Relaxed structures from a DFT study of Au on Mo's site in free-standing monolayer 2H-MoSe2

They can include metastable forms and reference structures, such as a clean host or a free molecule. Learned potentials proposed many of the starting structures, and made any amorphous part.

A slab (AuMo35Se72, charge -1, net moment 2 μB), relaxed in HSE06:
108
Lattice="19.6876 0 0 -9.8438 17.05 0 0 0 19" pbc="T T F"
Se 8.033 15.995 7.713
Se 9.843 1.895 7.848
Se 13.132 1.893 7.834
Se 11.493 4.733 7.844
Se 14.782 4.737 7.847
Se -1.628 4.832 7.825
Se -3.281 7.599 7.846
Se 6.561 7.568 7.847
Se 9.85 7.57 7.84
Se 13.132 7.571 7.839
Se -4.908 10.413 7.841
Se -1.641 10.427 7.842
Se 1.627 10.42 7.838
Se 4.899 10.398 7.826
Se 8.196 10.401 7.83
Se 11.502 10.407 7.843
Se -6.51 13.234 7.835
Se 3.242 13.237 7.819
Se 6.503 13.199 7.786
Se 9.863 13.236 7.832
Se -0.014 13.257 7.838
Se 1.612 16.096 7.833
Se 4.826 16.062 7.774
Se 3.271 1.892 7.949
Se 6.558 1.897 7.879
Se 16.461 1.882 7.881
Se 4.92 4.732 7.879
Se 8.204 4.732 7.856
Se 1.646 4.79 7.874
Se 0.004 7.608 7.86
Se 3.281 7.587 7.854
Se -3.273 13.259 7.86
Se -4.898 16.092 7.872
Se -1.643 16.103 7.855
Se -0.032 1.977 7.985
Se -8.206 16.05 7.992
Mo 8.139 14.118 9.416
Mo 6.458 16.936 9.421
Mo 9.841 -0.001 9.497
Mo 8.215 2.841 9.509
Mo 11.492 2.835 9.49
Mo 14.766 2.837 9.485
Mo 4.941 2.854 9.546
Mo -1.672 3.054 9.548
Mo -3.276 5.72 9.504
Mo 0 5.742 9.531
Mo 3.289 5.721 9.526
Mo 6.569 5.687 9.509
Mo 9.852 5.68 9.494
Mo 13.136 5.682 9.491
Mo -4.922 8.529 9.493
Mo -1.643 8.55 9.502
Mo 1.644 8.548 9.505
Mo 4.921 8.528 9.495
Mo 8.204 8.515 9.487
Mo 11.493 8.513 9.489
Mo 6.528 11.338 9.472
Mo 9.84 11.341 9.477
Mo -6.531 11.351 9.499
Mo -3.273 11.359 9.501
Mo -0.005 11.371 9.495
Mo 3.266 11.357 9.482
Mo 11.557 14.062 9.531
Mo -4.897 14.196 9.525
Mo -1.631 14.205 9.504
Mo 1.623 14.198 9.483
Mo 4.878 14.185 9.453
Mo -3.261 17.041 9.524
Mo 3.252 17.034 9.477
Mo 1.675 2.997 9.59
Mo -6.451 17.002 9.584
Au 0.501 0.321 9.722
Se 8.188 16.085 10.989
Se 16.425 1.821 11.086
Se 9.863 1.893 11.149
Se 13.137 1.881 11.133
Se 11.496 4.731 11.139
Se 14.771 4.725 11.139
Se 6.57 7.588 11.146
Se 9.849 7.577 11.138
Se 13.127 7.571 11.142
Se 1.639 10.438 11.149
Se 4.911 10.421 11.14
Se 8.192 10.413 11.126
Se 11.483 10.408 11.132
Se 6.531 13.241 11.11
Se 9.792 13.238 11.112
Se 0.006 13.258 11.15
Se 3.269 13.251 11.126
Se 1.635 16.092 11.138
Se 4.878 16.061 11.13
Se 3.313 1.91 11.203
Se 6.592 1.897 11.174
Se 8.219 4.741 11.152
Se 4.939 4.762 11.175
Se -1.66 4.868 11.232
Se 1.66 4.86 11.222
Se -3.291 7.608 11.152
Se 0 7.637 11.165
Se 3.292 7.618 11.162
Se -4.91 10.404 11.152
Se -1.637 10.432 11.156
Se -6.506 13.197 11.203
Se -3.254 13.243 11.159
Se -4.835 16.066 11.215
Se -1.614 16.096 11.161
Se -0.033 2.158 11.287
Se -8.052 15.953 11.267

A slab (AuMo35Se72, charge -1), relaxed in HSE06:
108
Lattice="19.6876 0 0 -9.8438 17.05 0 0 0 19" pbc="T T F"
Se 8.111 16.049 7.679
Se 9.825 1.893 7.836
Se 13.103 1.896 7.819
Se 16.382 1.94 7.818
Se 8.188 4.727 7.847
Se 11.477 4.738 7.829
Se -1.639 4.789 7.842
Se 14.765 4.759 7.838
Se -3.279 7.595 7.833
Se 3.277 7.576 7.848
Se 6.553 7.562 7.836
Se 9.842 7.57 7.83
Se 13.126 7.578 7.829
Se -4.906 10.413 7.833
Se -1.636 10.422 7.834
Se 1.637 10.418 7.827
Se 4.912 10.41 7.816
Se 8.194 10.399 7.82
Se 11.504 10.407 7.838
Se -6.516 13.236 7.842
Se 6.553 13.237 7.78
Se 9.871 13.217 7.819
Se -0.003 13.258 7.827
Se 3.273 13.256 7.809
Se -1.644 16.1 7.848
Se 1.628 16.099 7.815
Se 4.896 16.106 7.779
Se 6.534 1.89 7.878
Se 4.904 4.713 7.878
Se 1.631 4.75 7.88
Se 0.001 7.584 7.858
Se -3.275 13.258 7.858
Se -4.914 16.087 7.88
Se -0.073 1.895 8.049
Se 3.234 1.867 7.981
Se -8.24 16.039 8.049
Mo 16.358 0.036 9.402
Mo 8.21 14.148 9.403
Mo 4.926 14.21 9.433
Mo 8.197 2.835 9.501
Mo 11.47 2.842 9.476
Mo 14.736 2.849 9.472
Mo 17.91 2.97 9.54
Mo -3.279 5.723 9.494
Mo 0 5.712 9.53
Mo 3.277 5.706 9.522
Mo 6.554 5.681 9.501
Mo 9.839 5.68 9.482
Mo 13.117 5.69 9.48
Mo -4.919 8.527 9.484
Mo -1.645 8.542 9.493
Mo 1.643 8.542 9.494
Mo 4.921 8.531 9.483
Mo 8.196 8.512 9.476
Mo 11.486 8.514 9.48
Mo -6.527 11.348 9.495
Mo 9.836 11.336 9.472
Mo -3.269 11.355 9.493
Mo 0.005 11.369 9.482
Mo 3.279 11.366 9.468
Mo 6.543 11.357 9.461
Mo 11.527 14.025 9.541
Mo -4.897 14.194 9.53
Mo -1.625 14.202 9.494
Mo 1.64 14.207 9.467
Mo -3.264 17.035 9.522
Mo 0.005 17.046 9.483
Mo 3.263 17.038 9.46
Mo 4.922 2.841 9.555
Mo 1.623 2.974 9.618
Mo -6.456 16.968 9.618
Au 0.532 0.307 9.816
Se 8.317 16.168 10.939
Se 9.851 1.89 11.136
Se 13.105 1.884 11.117
Se 16.34 1.866 11.121
Se 8.207 4.738 11.141
Se 11.481 4.734 11.128
Se 14.751 4.743 11.126
Se -3.29 7.603 11.145
Se 6.562 7.586 11.136
Se 9.84 7.575 11.128
Se 13.121 7.575 11.132
Se -4.904 10.399 11.145
Se -1.627 10.427 11.143
Se 1.65 10.44 11.134
Se 4.92 10.434 11.124
Se 8.185 10.407 11.117
Se 11.483 10.403 11.127
Se 9.786 13.217 11.121
Se 0.023 13.259 11.134
Se 3.3 13.272 11.103
Se 6.572 13.277 11.085
Se 1.653 16.094 11.124
Se 4.94 16.103 11.085
Se 3.295 1.902 11.223
Se 6.584 1.889 11.172
Se -1.678 4.822 11.206
Se 4.928 4.757 11.172
Se 1.653 4.856 11.229
Se -0.003 7.622 11.153
Se 3.29 7.617 11.15
Se -6.507 13.186 11.206
Se -3.245 13.236 11.153
Se -4.811 16.053 11.229
Se -1.602 16.091 11.15
Se -0.069 2.17 11.321
Se -8 15.906 11.321

A slab (AuMo35Se72, charge -1, net moment 4 μB), relaxed in HSE06:
108
Lattice="19.6876 0 0 -9.8438 17.05 0 0 0 19" pbc="T T F"
Se 8.016 15.997 7.673
Se 9.833 1.895 7.832
Se 13.12 1.895 7.813
Se 16.443 1.905 7.838
Se 8.194 4.73 7.839
Se 11.48 4.735 7.821
Se 14.768 4.742 7.819
Se -1.637 4.804 7.828
Se -3.28 7.596 7.819
Se 0.005 7.594 7.838
Se 3.279 7.577 7.838
Se 6.558 7.568 7.831
Se 9.841 7.573 7.821
Se 13.124 7.576 7.816
Se -4.906 10.412 7.818
Se -1.636 10.422 7.821
Se 1.632 10.415 7.82
Se 4.904 10.399 7.812
Se 8.201 10.414 7.813
Se 11.491 10.417 7.818
Se -6.503 13.23 7.83
Se 3.247 13.241 7.802
Se 6.501 13.206 7.768
Se -3.265 13.257 7.838
Se -0.008 13.256 7.82
Se 9.872 13.285 7.834
Se -1.642 16.101 7.838
Se 1.614 16.097 7.813
Se 4.839 16.075 7.766
Se 3.256 1.879 7.944
Se 6.547 1.894 7.867
Se -0.03 1.992 7.918
Se 4.914 4.722 7.867
Se 1.645 4.757 7.874
Se -8.123 16.025 7.91
Se -4.9 16.096 7.875
Mo 4.886 14.188 9.436
Mo 8.115 14.155 9.397
Mo 6.467 16.994 9.397
Mo 4.929 2.845 9.538
Mo 8.206 2.841 9.495
Mo 11.483 2.84 9.47
Mo 14.759 2.843 9.461
Mo -1.67 2.986 9.523
Mo -3.292 5.72 9.477
Mo -0.004 5.73 9.51
Mo 3.288 5.713 9.512
Mo 6.564 5.686 9.494
Mo 9.844 5.683 9.475
Mo 13.124 5.685 9.466
Mo -4.922 8.525 9.468
Mo -1.642 8.541 9.479
Mo 1.642 8.541 9.486
Mo 4.919 8.527 9.479
Mo 8.202 8.524 9.469
Mo 11.485 8.522 9.466
Mo -6.536 11.338 9.477
Mo 6.538 11.345 9.457
Mo -3.268 11.357 9.479
Mo 0 11.367 9.475
Mo 3.27 11.359 9.465
Mo 9.842 11.36 9.46
Mo -8.099 14.112 9.521
Mo -4.883 14.182 9.51
Mo -1.626 14.201 9.486
Mo 1.629 14.201 9.466
Mo -3.251 17.04 9.512
Mo 0 17.046 9.48
Mo 3.25 17.038 9.458
Mo 1.648 2.944 9.583
Mo -6.471 17.004 9.583
Au 0.446 0.25 9.773
Se 8.189 16.096 10.981
Se 16.404 1.847 11.081
Se 9.857 1.893 11.13
Se 13.127 1.887 11.111
Se 8.213 4.742 11.136
Se 11.488 4.735 11.118
Se 14.759 4.732 11.116
Se -3.292 7.602 11.128
Se -0.003 7.624 11.145
Se 3.288 7.612 11.146
Se 6.569 7.59 11.13
Se 9.845 7.581 11.118
Se 13.122 7.575 11.116
Se -4.907 10.398 11.128
Se -1.633 10.424 11.132
Se 1.641 10.433 11.13
Se 4.913 10.422 11.122
Se 8.198 10.424 11.111
Se 11.477 10.414 11.115
Se -3.243 13.235 11.145
Se 6.529 13.249 11.096
Se 0.012 13.254 11.13
Se 3.272 13.255 11.109
Se 9.803 13.28 11.083
Se -1.608 16.091 11.147
Se 1.638 16.093 11.122
Se 4.892 16.077 11.099
Se 3.298 1.903 11.199
Se 6.587 1.893 11.163
Se -1.675 4.842 11.177
Se 1.653 4.837 11.195
Se 4.933 4.758 11.163
Se -6.491 13.179 11.174
Se -4.827 16.063 11.195
Se -0.053 2.191 11.325
Se -7.97 15.907 11.327

A slab (AuMo35Se72, charge -1), relaxed in HSE06:
108
Lattice="19.6876 0 0 -9.8438 17.05 0 0 0 19" pbc="T T F"
Se 8.035 16.006 7.712
Se 9.838 1.895 7.848
Se 13.115 1.893 7.833
Se 11.485 4.738 7.844
Se 14.77 4.745 7.846
Se -1.634 4.803 7.835
Se -3.283 7.592 7.845
Se 6.561 7.571 7.848
Se 9.846 7.578 7.844
Se 13.125 7.579 7.841
Se -4.91 10.41 7.845
Se -1.641 10.417 7.843
Se 1.627 10.411 7.839
Se 4.898 10.397 7.829
Se 8.198 10.412 7.833
Se 11.494 10.42 7.847
Se -6.5 13.233 7.834
Se -0.012 13.249 7.839
Se 3.241 13.236 7.819
Se 6.493 13.197 7.782
Se 1.61 16.091 7.829
Se 4.831 16.073 7.782
Se 6.56 1.894 7.88
Se 16.417 1.903 7.851
Se 4.922 4.731 7.88
Se 8.202 4.735 7.857
Se 1.646 4.775 7.873
Se 0.001 7.592 7.862
Se 3.28 7.58 7.855
Se -3.266 13.252 7.862
Se 9.858 13.268 7.852
Se -4.882 16.086 7.873
Se -1.637 16.097 7.855
Se -0.03 1.946 7.987
Se 3.276 1.889 7.954
Se -8.172 16.051 7.986
Mo 8.102 14.15 9.419
Mo 6.461 16.991 9.418
Mo 8.213 2.842 9.511
Mo 11.482 2.841 9.49
Mo 14.75 2.841 9.482
Mo 4.945 2.852 9.548
Mo -1.71 2.998 9.54
Mo -3.279 5.714 9.502
Mo 0.003 5.72 9.529
Mo 3.286 5.712 9.526
Mo 6.568 5.69 9.511
Mo 9.848 5.686 9.496
Mo 13.126 5.688 9.492
Mo -4.922 8.524 9.495
Mo -1.646 8.538 9.503
Mo 1.642 8.538 9.505
Mo 4.918 8.525 9.497
Mo 8.201 8.524 9.49
Mo 11.489 8.524 9.492
Mo 6.528 11.341 9.475
Mo -6.534 11.353 9.502
Mo -3.271 11.353 9.503
Mo -0.004 11.362 9.495
Mo 3.263 11.355 9.483
Mo 9.836 11.355 9.482
Mo -8.1 14.071 9.54
Mo -4.887 14.191 9.529
Mo -1.626 14.199 9.505
Mo 1.623 14.196 9.483
Mo 4.879 14.183 9.452
Mo -3.251 17.037 9.526
Mo 0 17.046 9.497
Mo 3.242 17.032 9.474
Mo 1.667 2.984 9.59
Mo -6.424 16.999 9.59
Au 0.534 0.307 9.725
Se 8.201 16.103 10.97
Se 16.383 1.841 11.106
Se 9.859 1.892 11.149
Se 13.121 1.882 11.13
Se 11.49 4.735 11.14
Se 14.761 4.73 11.137
Se 6.569 7.591 11.149
Se 9.845 7.583 11.14
Se 13.122 7.576 11.144
Se 1.638 10.429 11.15
Se 4.908 10.419 11.14
Se 8.191 10.423 11.131
Se 11.477 10.42 11.137
Se 6.518 13.241 11.117
Se 0.009 13.251 11.15
Se 3.268 13.252 11.126
Se 9.787 13.27 11.106
Se 1.635 16.089 11.14
Se 4.883 16.074 11.117
Se 3.315 1.912 11.204
Se 6.595 1.894 11.176
Se 8.217 4.743 11.154
Se -1.664 4.829 11.214
Se 1.658 4.846 11.222
Se 4.939 4.761 11.176
Se -3.292 7.597 11.153
Se -0.003 7.618 11.163
Se 3.289 7.61 11.163
Se -4.91 10.4 11.153
Se -1.635 10.421 11.156
Se -6.491 13.194 11.214
Se -3.245 13.235 11.162
Se -4.815 16.061 11.222
Se -1.606 16.09 11.163
Se -0.035 2.13 11.288
Se -8.014 15.955 11.288

A slab (AuMo35Se72, charge -2, net moment 1 μB), relaxed in r2SCAN+rVV10:
108
Lattice="19.822 0 0 -9.911 17.1663 0 0 0 19" pbc="T T F"
Se 9.917 1.905 7.834
Se 13.214 1.897 7.828
Se -1.645 4.829 7.808
Se 1.665 4.83 7.825
Se 8.265 4.771 7.839
Se 11.571 4.769 7.834
Se 14.876 4.765 7.837
Se -3.305 7.64 7.832
Se -0.001 7.649 7.841
Se 3.303 7.646 7.832
Se 6.61 7.635 7.834
Se 9.916 7.635 7.834
Se 13.217 7.63 7.83
Se -4.947 10.483 7.832
Se -1.654 10.488 7.827
Se 1.636 10.488 7.824
Se 4.929 10.476 7.82
Se 8.251 10.494 7.828
Se 11.566 10.499 7.837
Se -6.55 13.325 7.808
Se -3.286 13.34 7.841
Se -0.01 13.338 7.825
Se 3.264 13.328 7.816
Se 6.536 13.299 7.795
Se 8.121 16.132 7.784
Se -4.895 16.192 7.825
Se -1.637 16.203 7.832
Se 1.627 16.196 7.82
Se 4.875 16.176 7.795
Se 3.327 1.92 7.89
Se 6.621 1.906 7.851
Se 16.536 1.887 7.854
Se -0.02 2 7.891
Se 4.962 4.78 7.851
Se 9.903 13.376 7.854
Se -8.187 16.148 7.891
Mo 4.984 2.877 9.511
Mo 8.276 2.862 9.495
Mo 11.569 2.858 9.486
Mo 14.862 2.85 9.484
Mo -1.711 3.006 9.51
Mo 1.719 3.02 9.53
Mo -3.292 5.744 9.492
Mo 6.617 5.735 9.495
Mo 9.919 5.726 9.489
Mo 13.222 5.725 9.488
Mo 0.005 5.755 9.504
Mo 3.302 5.764 9.502
Mo -4.954 8.583 9.489
Mo -1.657 8.597 9.492
Mo 1.652 8.6 9.493
Mo 4.95 8.588 9.489
Mo 8.26 8.589 9.486
Mo 11.57 8.587 9.488
Mo -6.582 11.442 9.492
Mo -3.294 11.432 9.492
Mo -0.009 11.438 9.488
Mo 3.28 11.431 9.483
Mo 6.564 11.418 9.48
Mo 9.9 11.444 9.484
Mo -8.162 14.18 9.509
Mo 8.144 14.248 9.458
Mo -4.924 14.291 9.504
Mo -1.637 14.296 9.493
Mo 1.63 14.29 9.483
Mo 4.903 14.274 9.47
Mo -6.435 17.143 9.53
Mo -3.268 17.143 9.502
Mo 3.26 17.14 9.48
Mo 6.501 17.094 9.458
Mo 0.002 17.157 9.489
Au 0.598 0.344 9.587
Se 9.926 1.904 11.146
Se 13.216 1.892 11.138
Se 16.521 1.861 11.113
Se 8.271 4.774 11.147
Se 11.572 4.767 11.141
Se 14.872 4.759 11.139
Se -3.309 7.642 11.15
Se 6.613 7.643 11.146
Se 9.915 7.637 11.141
Se 13.216 7.629 11.145
Se -4.946 10.478 11.15
Se 4.933 10.486 11.148
Se 8.247 10.498 11.138
Se 11.558 10.498 11.139
Se 3.275 13.334 11.14
Se 6.545 13.316 11.144
Se 9.873 13.376 11.113
Se 1.637 16.194 11.148
Se 4.895 16.175 11.144
Se 8.192 16.173 11.05
Se 3.344 1.93 11.159
Se 6.636 1.906 11.155
Se -0.018 2.081 11.216
Se -1.658 4.842 11.197
Se 4.969 4.793 11.155
Se 1.67 4.861 11.199
Se -0.002 7.661 11.152
Se 3.307 7.659 11.157
Se -1.651 10.49 11.154
Se 1.641 10.495 11.151
Se -6.546 13.309 11.197
Se -3.277 13.333 11.152
Se 0 13.338 11.151
Se -8.118 16.109 11.216
Se -4.865 16.181 11.199
Se -1.624 16.2 11.157

A slab (AuMo35Se72, charge -2, net moment 3 μB), relaxed in r2SCAN+rVV10:
108
Lattice="19.822 0 0 -9.911 17.1663 0 0 0 19" pbc="T T F"
Se 6.567 13.301 7.742
Se 8.119 16.115 7.653
Se 4.879 16.178 7.729
Se 9.902 1.905 7.811
Se 13.227 1.905 7.792
Se 16.592 1.906 7.835
Se 4.939 4.75 7.85
Se 8.248 4.756 7.819
Se 11.566 4.76 7.801
Se 14.884 4.767 7.8
Se -1.643 4.868 7.8
Se 3.3 7.637 7.816
Se 6.598 7.611 7.808
Se 9.911 7.615 7.797
Se 13.222 7.62 7.794
Se -3.3 7.659 7.797
Se 0.006 7.664 7.818
Se -4.937 10.487 7.792
Se -1.649 10.505 7.798
Se 1.641 10.495 7.795
Se 4.936 10.473 7.782
Se 8.25 10.469 7.784
Se 11.58 10.473 7.795
Se -6.561 13.321 7.801
Se 3.273 13.333 7.774
Se 9.943 13.319 7.778
Se -3.298 13.355 7.819
Se -0.012 13.354 7.796
Se -1.664 16.214 7.818
Se 1.627 16.208 7.791
Se 3.256 1.889 7.937
Se 6.58 1.905 7.85
Se -0.038 2.037 7.917
Se 1.654 4.808 7.858
Se -8.253 16.132 7.933
Se -4.96 16.21 7.854
Mo 14.876 2.854 9.447
Mo 8.257 8.57 9.449
Mo 11.569 8.567 9.448
Mo 3.294 11.44 9.445
Mo 6.577 11.422 9.433
Mo 9.907 11.416 9.436
Mo 8.234 14.221 9.367
Mo 1.641 14.299 9.446
Mo 4.926 14.288 9.41
Mo 3.285 17.15 9.439
Mo 6.532 17.063 9.371
Mo 4.952 2.862 9.53
Mo 8.261 2.854 9.481
Mo 11.57 2.851 9.454
Mo -1.67 3.067 9.522
Mo 6.604 5.718 9.48
Mo 9.914 5.713 9.459
Mo 13.224 5.716 9.452
Mo -3.308 5.774 9.465
Mo -0.005 5.795 9.503
Mo 3.309 5.765 9.501
Mo -4.953 8.59 9.453
Mo -1.652 8.615 9.465
Mo 1.654 8.613 9.471
Mo 4.952 8.591 9.461
Mo -6.572 11.419 9.458
Mo -3.294 11.44 9.463
Mo -0.001 11.454 9.458
Mo 11.621 14.153 9.494
Mo -4.934 14.286 9.495
Mo -1.643 14.302 9.471
Mo -3.289 17.155 9.5
Mo -0.003 17.162 9.464
Mo 1.652 2.996 9.584
Mo -6.541 17.103 9.576
Au 0.497 0.345 9.769
Se 8.318 16.227 10.924
Se 16.549 1.836 11.058
Se 9.928 1.902 11.122
Se 13.233 1.893 11.101
Se 8.269 4.769 11.127
Se 11.574 4.76 11.108
Se 14.872 4.757 11.108
Se 6.611 7.638 11.118
Se 9.914 7.625 11.106
Se 13.218 7.622 11.106
Se -3.314 7.669 11.121
Se -0.001 7.7 11.141
Se 3.312 7.678 11.139
Se -4.941 10.476 11.121
Se -1.646 10.509 11.124
Se 1.654 10.517 11.12
Se 4.949 10.501 11.11
Se 8.247 10.483 11.093
Se 11.561 10.475 11.099
Se -3.277 13.333 11.133
Se 3.303 13.349 11.093
Se 6.6 13.349 11.066
Se 9.865 13.323 11.082
Se 0.011 13.353 11.12
Se -1.627 16.202 11.138
Se 1.656 16.203 11.108
Se 4.941 16.177 11.089
Se 3.306 1.91 11.198
Se 6.625 1.903 11.157
Se 4.962 4.789 11.158
Se -1.685 4.915 11.192
Se 1.666 4.898 11.198
Se -6.559 13.275 11.165
Se -4.882 16.172 11.192
Se -0.059 2.257 11.347
Se -8.079 16.006 11.304

A slab (AuMo35Se72, charge -2, net moment 5 μB), relaxed in r2SCAN+rVV10:
108
Lattice="19.822 0 0 -9.911 17.1663 0 0 0 19" pbc="T T F"
Se 8.064 16.103 7.646
Se 6.512 13.276 7.731
Se 4.842 16.169 7.733
Se 9.898 1.91 7.837
Se 13.217 1.909 7.81
Se 8.248 4.762 7.847
Se 11.563 4.769 7.824
Se 14.88 4.777 7.821
Se -1.64 4.869 7.814
Se 3.299 7.624 7.846
Se 6.602 7.617 7.835
Se 9.911 7.629 7.823
Se 13.219 7.632 7.816
Se -3.298 7.655 7.823
Se 0.009 7.654 7.847
Se -4.93 10.483 7.822
Se -1.645 10.495 7.825
Se 1.638 10.483 7.821
Se 4.93 10.461 7.81
Se 8.261 10.492 7.807
Se 11.577 10.498 7.818
Se -6.513 13.311 7.812
Se -3.277 13.348 7.847
Se -0.014 13.344 7.821
Se 3.25 13.321 7.792
Se 9.953 13.407 7.848
Se -1.658 16.212 7.847
Se 1.613 16.206 7.812
Se 6.584 1.906 7.883
Se 16.585 1.918 7.852
Se 4.941 4.749 7.883
Se 1.652 4.79 7.891
Se -8.195 16.127 7.948
Se -4.933 16.202 7.889
Se 3.263 1.886 7.969
Se -0.045 1.994 7.959
Mo 8.108 14.247 9.372
Mo 4.901 14.274 9.425
Mo 6.48 17.066 9.375
Mo 8.262 2.861 9.511
Mo 11.566 2.858 9.476
Mo 14.865 2.863 9.463
Mo -1.673 3.083 9.544
Mo 6.609 5.725 9.51
Mo 9.913 5.724 9.484
Mo 13.221 5.727 9.473
Mo -3.304 5.77 9.489
Mo -0.006 5.784 9.531
Mo 3.307 5.754 9.533
Mo -4.95 8.587 9.477
Mo -1.651 8.607 9.493
Mo 1.656 8.604 9.5
Mo 4.951 8.582 9.489
Mo 8.258 8.589 9.474
Mo 11.569 8.587 9.472
Mo -6.566 11.42 9.487
Mo -3.282 11.434 9.492
Mo 0 11.445 9.486
Mo 3.284 11.433 9.469
Mo 6.574 11.424 9.453
Mo 9.911 11.444 9.459
Mo -8.077 14.177 9.539
Mo -4.904 14.269 9.53
Mo -1.631 14.298 9.501
Mo 1.632 14.295 9.469
Mo 3.269 17.148 9.455
Mo -3.274 17.154 9.534
Mo -0.003 17.164 9.491
Mo 4.957 2.863 9.563
Mo 1.644 2.973 9.612
Mo -6.513 17.103 9.609
Au 0.477 0.274 9.805
Se 8.281 16.225 10.925
Se 16.537 1.837 11.066
Se 9.931 1.908 11.148
Se 13.228 1.895 11.118
Se 11.573 4.768 11.13
Se 14.866 4.76 11.127
Se 6.617 7.647 11.146
Se 9.915 7.64 11.129
Se 13.214 7.63 11.13
Se -3.314 7.662 11.147
Se -4.934 10.467 11.146
Se 1.653 10.508 11.148
Se 4.947 10.496 11.13
Se 8.255 10.51 11.115
Se 11.554 10.497 11.125
Se 0.015 13.344 11.149
Se 3.288 13.343 11.115
Se 6.555 13.339 11.107
Se 9.86 13.404 11.063
Se 1.651 16.202 11.132
Se 4.918 16.173 11.109
Se 3.309 1.91 11.229
Se 6.632 1.906 11.19
Se 4.966 4.791 11.189
Se 8.274 4.778 11.156
Se -1.687 4.913 11.228
Se 1.661 4.879 11.226
Se 0 7.69 11.169
Se 3.312 7.668 11.169
Se -1.64 10.498 11.154
Se -6.501 13.25 11.225
Se -3.252 13.322 11.168
Se -4.855 16.165 11.225
Se -1.615 16.2 11.17
Se -8.034 16.002 11.347
Se -0.069 2.211 11.354

A slab (AuMo35Se72, charge -2, net moment 1 μB), relaxed in HSE06:
108
Lattice="19.6876 0 0 -9.8438 17.05 0 0 0 19" pbc="T T F"
Se 9.852 1.895 7.842
Se 13.125 1.887 7.839
Se 8.209 4.74 7.847
Se 11.492 4.738 7.843
Se 14.776 4.734 7.846
Se -1.635 4.813 7.807
Se 1.655 4.827 7.815
Se -3.283 7.593 7.839
Se 0 7.61 7.845
Se 3.284 7.604 7.838
Se 6.566 7.585 7.842
Se 9.849 7.584 7.843
Se 13.128 7.579 7.839
Se -4.909 10.409 7.838
Se -1.639 10.421 7.834
Se 1.628 10.422 7.833
Se 4.897 10.407 7.83
Se 8.196 10.423 7.839
Se 11.488 10.427 7.846
Se -6.495 13.226 7.809
Se -3.255 13.246 7.844
Se -0.005 13.249 7.832
Se 3.242 13.239 7.828
Se 6.486 13.206 7.808
Se 8.055 16.02 7.814
Se -4.84 16.072 7.818
Se -1.618 16.093 7.838
Se 1.616 16.088 7.83
Se 4.835 16.065 7.809
Se 3.304 1.909 7.891
Se 6.579 1.894 7.854
Se 16.425 1.868 7.871
Se -0.01 2.015 7.874
Se 4.929 4.752 7.854
Se 9.83 13.287 7.867
Se -8.109 16.032 7.874
Au 0.574 0.331 9.548
Mo 8.22 2.843 9.494
Mo 11.49 2.84 9.489
Mo 14.76 2.836 9.487
Mo 4.953 2.861 9.504
Mo -1.688 3.006 9.503
Mo 1.701 3.037 9.514
Mo -3.271 5.712 9.492
Mo 0.005 5.732 9.499
Mo 3.282 5.734 9.498
Mo 6.572 5.698 9.494
Mo 9.852 5.688 9.491
Mo 13.133 5.688 9.489
Mo -4.919 8.526 9.49
Mo -1.645 8.544 9.492
Mo 1.642 8.548 9.493
Mo 4.918 8.533 9.491
Mo 8.205 8.531 9.489
Mo 11.493 8.528 9.49
Mo 6.52 11.338 9.485
Mo -6.532 11.358 9.492
Mo -3.267 11.354 9.492
Mo -0.006 11.364 9.49
Mo 3.258 11.356 9.487
Mo 9.836 11.363 9.487
Mo -8.09 14.084 9.502
Mo 8.075 14.143 9.471
Mo -4.879 14.19 9.499
Mo -1.621 14.199 9.492
Mo 1.619 14.194 9.487
Mo 4.864 14.176 9.479
Mo -6.374 17.007 9.514
Mo -3.238 17.027 9.498
Mo 0.003 17.044 9.49
Mo 3.234 17.027 9.485
Mo 6.445 16.967 9.472
Se 3.313 1.914 11.131
Se 6.588 1.894 11.143
Se 9.857 1.894 11.14
Se 13.126 1.884 11.135
Se 16.415 1.853 11.104
Se 8.213 4.742 11.139
Se 11.494 4.737 11.136
Se 14.773 4.731 11.133
Se 4.933 4.76 11.144
Se -3.285 7.595 11.144
Se -0.001 7.617 11.145
Se 3.286 7.612 11.15
Se 6.568 7.59 11.141
Se 9.849 7.585 11.136
Se 13.127 7.579 11.14
Se -4.909 10.407 11.144
Se -1.638 10.422 11.149
Se 1.631 10.427 11.147
Se 4.899 10.413 11.145
Se 8.194 10.426 11.135
Se 11.484 10.427 11.133
Se -3.249 13.242 11.144
Se 0 13.25 11.147
Se 3.249 13.243 11.14
Se 6.492 13.216 11.15
Se 9.812 13.286 11.106
Se 8.099 16.046 11.076
Se -1.61 16.091 11.149
Se 1.622 16.087 11.144
Se 4.846 16.064 11.149
Se -0.012 2.062 11.181
Se -1.643 4.82 11.189
Se 1.657 4.844 11.193
Se -6.492 13.216 11.187
Se -8.069 16.008 11.178
Se -4.823 16.066 11.188
